Relaxed surfaces of Hf3Al (Cmcm)

Miller indices refer to the conventional cell with roughly a = 3.3 Å, b = 11.2 Å, c = 8.8 Å. A slab's termination, or an adsorbate's site, needn't be the most stable one. Unless it was free, the lattice is the bulk crystal's, which may come from another functional.

A (001) slab (2 Al and 6 Hf atoms), relaxed in RPBE with the first 4 atoms held:
8
Lattice="3.2709 0 0 1.6354 5.5868 0 0 0 22.312" pbc="T T F"
Al 1.635 2.929 6.19
Hf 3.271 0.434 6.468
Hf 3.271 4.098 8.359
Hf 1.635 1.488 8.851
Al 3.271 2.668 10.935
Hf 1.635 5.134 11.046
Hf 1.635 1.521 12.989
Hf 3.271 4.07 13.497

A (001) slab with CO added as an adsorbate (4 Al, 1 C, 12 Hf and 1 O atoms), relaxed in RPBE with the first 8 atoms held:
18
Lattice="1.6354 5.5868 0 -6.5418 0 0 0 0 22.312" pbc="T T F"
Al -4.906 2.929 6.19
Al -1.635 2.929 6.19
Hf -3.271 0.434 6.468
Hf 0 0.434 6.468
Hf -3.271 4.098 8.359
Hf 0 4.098 8.359
Hf -4.906 1.488 8.851
Hf -1.635 1.488 8.851
Hf -4.909 5.132 10.913
Al -3.311 2.679 10.969
Al 0.033 2.699 10.953
Hf -1.628 5.124 10.954
Hf -1.606 1.442 12.879
Hf -4.95 1.427 13.031
C -4.924 5.518 13.189
Hf -3.359 4.011 13.593
Hf 0.038 4.016 13.569
O -4.919 2.95 14.451

A (001) slab with CO added as an adsorbate (4 Al, 1 C, 12 Hf and 1 O atoms), relaxed in RPBE with the first 8 atoms held:
18
Lattice="1.6354 5.5868 0 -6.5418 0 0 0 0 22.312" pbc="T T F"
Al -4.906 2.929 6.19
Al -1.635 2.929 6.19
Hf -3.271 0.434 6.468
Hf 0 0.434 6.468
Hf -3.271 4.098 8.359
Hf 0 4.098 8.359
Hf -4.906 1.488 8.851
Hf -1.635 1.488 8.851
Al -3.286 2.7 10.93
Al 0.022 2.697 10.931
Hf -1.601 5.129 11.07
Hf -4.888 5.19 11.05
Hf -4.895 1.501 12.981
Hf -1.674 1.516 13.008
Hf -3.323 4.034 13.486
C -1.722 5.584 13.489
Hf 0.018 4.055 13.569
O -2.262 0.173 14.538
